Relaxed structures: Cmcm HfGe2(010) on C2/c BiVO4(010)

2 cells of HfGe2(010) on 1 of BiVO4(010), with [10-1] along [001]; the film is strained by −3.1% and −4.3% in the plane and +3.8% along its normal. The learned potential PET-MAD placed the film on the substrate, for up to three pairs of terminations. DFT then relaxed up to 6 Å on each side of the interface, with the rest of the substrate held and the rest of the film rigid, and the same atoms of each slab alone.

The interface (8 Bi, 16 Ge, 8 Hf, 32 O and 8 V atoms), relaxed in r2SCAN+rVV10:
72
Lattice="5.1104 0 0 0.0016 5.1177 0 0 0 50.4" pbc="T T F"
O 2.017 1.145 6.682
O 0.517 3.979 6.686
V 1.276 0.001 7.624
Bi 3.841 2.563 7.657
O 5.075 0.831 8.53
O 2.606 4.291 8.51
O 2.585 1.801 9.469
O 5.09 3.321 9.462
V 1.279 2.558 10.364
Bi 3.837 5.117 10.367
O 0.594 1.327 11.31
O 1.96 3.794 11.304
O 3.12 1.288 12.412
O 4.547 3.829 12.412
Bi 1.278 0 13.329
V 3.834 2.559 13.334
O 0 1.835 14.25
O 2.557 3.282 14.25
O 2.556 0.724 15.289
O 0.001 4.394 15.289
V 3.833 0 16.205
Bi 1.278 2.559 16.21
O 4.546 1.271 17.127
O 3.121 3.847 17.127
O 1.991 1.271 18.195
O 0.566 3.847 18.195
V 1.278 0 19.116
Bi 3.834 2.559 19.111
O 0.001 0.724 20.032
O 2.556 4.394 20.032
O 2.555 1.835 21.071
O 0.001 3.282 21.071
Bi 3.833 0 21.992
V 1.278 2.559 21.987
O 0.565 1.288 22.909
O 1.992 3.83 22.909
O 3.099 1.309 23.986
O 4.564 3.812 23.985
Bi 1.281 0.004 24.836
V 3.834 2.56 24.913
O 5.095 1.786 25.847
O 2.586 3.342 25.856
O 2.533 0.795 26.836
O 0.036 4.336 26.864
Bi 1.278 2.562 27.634
V 3.828 0.006 27.693
O 4.585 1.207 28.743
O 3.044 3.942 28.746
Hf 5.053 1.31 30.723
Hf 2.571 3.854 30.726
Ge 2.492 1.301 31.24
Ge 0.021 3.863 31.244
Ge 1.256 0.025 33.126
Ge 3.811 2.583 33.121
Hf 3.811 0.024 33.928
Hf 1.256 2.584 33.935
Ge 2.534 1.303 36.124
Ge 5.089 1.304 36.126
Ge 2.534 3.863 36.126
Ge 5.09 3.862 36.124
Hf 1.253 0.025 38.316
Hf 3.809 2.583 38.316
Ge 3.809 0.026 39.124
Ge 1.254 2.584 39.124
Ge 5.086 1.301 40.958
Ge 2.532 3.86 40.958
Hf 2.531 1.301 41.493
Hf 5.087 3.86 41.493
Ge 1.252 0.013 43.822
Ge 3.809 0.015 43.788
Ge 1.254 2.574 43.788
Ge 3.808 2.572 43.822

The strained slab of Cmcm HfGe2(010) alone (16 Ge and 8 Hf atoms), relaxed in r2SCAN+rVV10:
24
Lattice="5.1104 0 0 0.0016 5.1177 0 0 0 25.92" pbc="T T F"
Ge 2.528 1.303 6.171
Ge 5.084 3.862 6.171
Hf 5.084 1.304 6.459
Hf 2.529 3.863 6.459
Ge 1.254 0.029 8.527
Ge 3.81 2.587 8.527
Hf 3.809 0.029 9.444
Hf 1.254 2.587 9.444
Ge 2.533 1.308 11.626
Ge 5.087 1.309 11.629
Ge 2.533 3.868 11.629
Ge 5.088 3.867 11.626
Hf 1.251 0.029 13.819
Hf 3.807 2.588 13.819
Ge 3.807 0.03 14.627
Ge 1.252 2.589 14.627
Ge 5.084 1.305 16.46
Ge 2.53 3.864 16.46
Hf 2.53 1.306 16.995
Hf 5.086 3.865 16.995
Ge 1.25 0.018 19.324
Ge 3.807 0.02 19.291
Ge 1.252 2.579 19.291
Ge 3.806 2.577 19.324

The interface (8 Bi, 16 Ge, 8 Hf, 32 O and 8 V atoms), relaxed in r2SCAN+rVV10:
72
Lattice="5.1104 0 0 0.0016 5.1177 0 0 0 50.4" pbc="T T F"
O 2.406 1.825 6.67
O 0.123 3.327 6.699
V 1.275 2.559 7.625
Bi 3.843 5.098 7.656
O 0.452 1.229 8.511
O 2.111 3.873 8.523
O 3.075 1.259 9.468
O 4.592 3.86 9.469
Bi 1.28 0.001 10.371
V 3.83 2.558 10.367
O 5.068 1.871 11.308
O 2.597 3.245 11.312
O 2.556 0.724 12.399
O 0.001 4.394 12.399
V 3.833 0 13.315
Bi 1.278 2.559 13.32
O 4.546 1.271 14.237
O 3.121 3.847 14.237
O 1.991 1.271 15.305
O 0.566 3.847 15.305
V 1.278 0 16.227
Bi 3.834 2.559 16.222
O 0.001 0.724 17.143
O 2.556 4.394 17.143
O 2.555 1.835 18.181
O 0.001 3.282 18.181
Bi 3.833 0 19.102
V 1.278 2.559 19.098
O 0.565 1.288 20.019
O 1.992 3.83 20.019
O 3.12 1.288 21.087
O 4.547 3.829 21.087
Bi 1.278 0 22.004
V 3.834 2.559 22.009
O 0 1.835 22.925
O 2.557 3.282 22.925
O 2.588 0.737 23.986
O 5.079 4.376 23.987
Bi 1.279 2.559 24.846
V 3.833 0 24.921
O 4.626 1.238 25.861
O 3.04 3.886 25.868
O 0.473 3.8 26.844
O 2.086 1.322 26.851
V 1.284 5.115 27.647
Bi 3.836 2.558 27.675
O 0.126 0.763 28.751
O 2.436 4.342 28.751
Hf 5.101 1.241 30.722
Hf 2.572 3.863 30.723
Ge 2.553 1.309 31.24
Ge 0.01 3.795 31.239
Ge 3.838 2.552 33.129
Ge 1.284 5.11 33.115
Hf 1.283 2.551 33.941
Hf 3.839 5.11 33.947
Ge 0.005 1.272 36.133
Ge 2.561 1.272 36.13
Ge 0.006 3.83 36.13
Ge 2.561 3.831 36.133
Hf 3.835 2.552 38.322
Hf 1.281 5.111 38.322
Ge 1.28 2.553 39.13
Ge 3.836 5.112 39.13
Ge 0.002 1.269 40.964
Ge 2.558 3.828 40.964
Hf 2.558 1.27 41.499
Hf 0.003 3.829 41.499
Ge 1.281 2.543 43.794
Ge 3.835 2.54 43.828
Ge 1.28 5.099 43.828
Ge 3.837 5.101 43.794

The interface (8 Bi, 16 Ge, 8 Hf, 32 O and 8 V atoms), relaxed in r2SCAN+rVV10:
72
Lattice="5.1104 0 0 0.0016 5.1177 0 0 0 50.4" pbc="T T F"
O 2.017 1.145 6.567
O 0.517 3.979 6.572
V 1.276 0.001 7.509
Bi 3.841 2.563 7.543
O 5.075 0.831 8.415
O 2.606 4.291 8.396
O 5.09 3.321 9.348
O 2.585 1.801 9.355
V 1.279 2.558 10.25
Bi 3.837 5.117 10.252
O 0.594 1.327 11.196
O 1.96 3.794 11.19
O 3.12 1.288 12.298
O 4.547 3.829 12.298
Bi 1.278 0 13.215
V 3.834 2.559 13.22
O 0 1.835 14.136
O 2.557 3.282 14.136
O 2.556 0.724 15.175
O 0.001 4.394 15.175
V 3.833 0 16.091
Bi 1.278 2.559 16.096
O 4.546 1.271 17.013
O 3.121 3.847 17.013
O 1.991 1.271 18.08
O 0.566 3.847 18.08
V 1.278 0 19.002
Bi 3.834 2.559 18.997
O 0.001 0.724 19.918
O 2.556 4.394 19.918
O 2.555 1.835 20.957
O 0.001 3.282 20.957
Bi 3.833 0 21.878
V 1.278 2.559 21.873
O 0.565 1.288 22.795
O 1.992 3.83 22.795
O 3.146 1.312 23.897
O 4.544 3.792 23.909
V 3.843 2.545 24.844
Bi 1.274 5.112 24.777
O 2.541 3.319 25.745
O 5.11 1.774 25.776
O 2.522 0.814 26.698
O 0.087 4.298 26.678
V 3.833 5.055 27.506
Bi 1.337 2.561 27.58
O 3.132 3.845 28.404
O 4.543 1.048 28.618
Ge 4.48 1.066 30.6
Ge 1.923 1.098 31.113
Ge 4.502 3.616 31.186
Ge 1.919 3.634 31.331
Hf 0.722 2.41 33.522
Hf 3.163 4.874 33.488
Ge 3.262 2.331 34.098
Ge 0.626 4.955 34.098
Ge 4.496 1.083 35.926
Ge 1.942 3.642 35.926
Hf 1.941 1.083 36.732
Hf 4.497 3.642 36.732
Ge 0.663 2.359 38.924
Ge 3.219 2.36 38.922
Ge 0.665 4.919 38.922
Ge 3.219 4.918 38.924
Hf 4.494 1.081 41.11
Hf 1.939 3.64 41.11
Ge 1.939 1.081 41.886
Ge 4.495 3.64 41.886
Hf 3.22 2.36 43.889
Hf 0.665 4.919 43.889
Ge 0.665 2.359 43.955
Ge 3.221 4.918 43.955

The strained slab of Cmcm HfGe2(010) alone (16 Ge and 8 Hf atoms), relaxed in r2SCAN+rVV10:
24
Lattice="5.1104 0 0 0.0016 5.1177 0 0 0 25.92" pbc="T T F"
Ge 1.98 1.037 6.524
Ge 4.536 3.595 6.524
Ge 4.535 1.036 6.556
Ge 1.981 3.595 6.56
Hf 0.703 2.314 8.902
Hf 3.26 4.873 8.902
Ge 3.258 2.314 9.457
Ge 0.704 4.873 9.457
Ge 4.536 1.035 11.294
Ge 1.981 3.594 11.294
Hf 1.981 1.034 12.1
Hf 4.537 3.593 12.1
Ge 0.703 2.311 14.292
Ge 3.259 2.312 14.289
Ge 0.704 4.871 14.289
Ge 3.259 4.87 14.292
Hf 4.533 1.033 16.478
Hf 1.979 3.591 16.478
Ge 1.978 1.032 17.253
Ge 4.535 3.591 17.253
Ge 0.704 2.31 19.322
Hf 3.259 2.312 19.257
Hf 0.704 4.871 19.257
Ge 3.26 4.869 19.322
